Relaxed structures from a DFT study of a free-standing 1.2 nm thick (110) film of CoAl (Pm-3m); 6 atomic layers, with 8.9 Cl atoms/nm² adsorbed in an ordered layer on the top face

They can include metastable forms, forms that only their symmetry keeps from distorting, and reference structures, such as a clean host or a free molecule. Many lattices were held, and may come from another functional.

A film (6 Al, 1 Cl and 6 Co atoms), relaxed in PBEsol:
13
Lattice="2.8232 0 0 0 3.9926 0 0 0 25" pbc="T T F"
Al 1.443 0.01 7.403
Co 0.032 2.007 7.594
Co 0.038 0.013 9.52
Al 1.449 2.009 9.502
Al 1.457 0.009 11.49
Co 0.046 2.007 11.51
Co 0.055 0.003 13.483
Al 1.467 1.995 13.513
Co 0.062 1.992 15.51
Al 1.475 3.984 15.473
Co 0.066 3.825 17.352
Al 1.479 1.881 17.613
Cl 0.065 0.899 19.326

A film (6 Al, 1 Cl and 6 Co atoms, net moment 0.4 μB), relaxed in PBEsol:
13
Lattice="2.8232 0 0 0 3.9926 0 0 0 25" pbc="T T F"
Al 1.417 0.009 7.38
Co 0.005 2.005 7.577
Co 0.005 0.005 9.5
Al 1.417 2.001 9.481
Co 0.005 1.996 11.492
Al 1.417 3.992 11.47
Al 1.417 1.986 13.481
Co 0.005 3.984 13.475
Co 0.005 1.98 15.477
Al 1.417 3.977 15.467
Co 0.005 3.87 17.43
Al 1.417 1.956 17.48
Cl 1.417 0.525 19.273
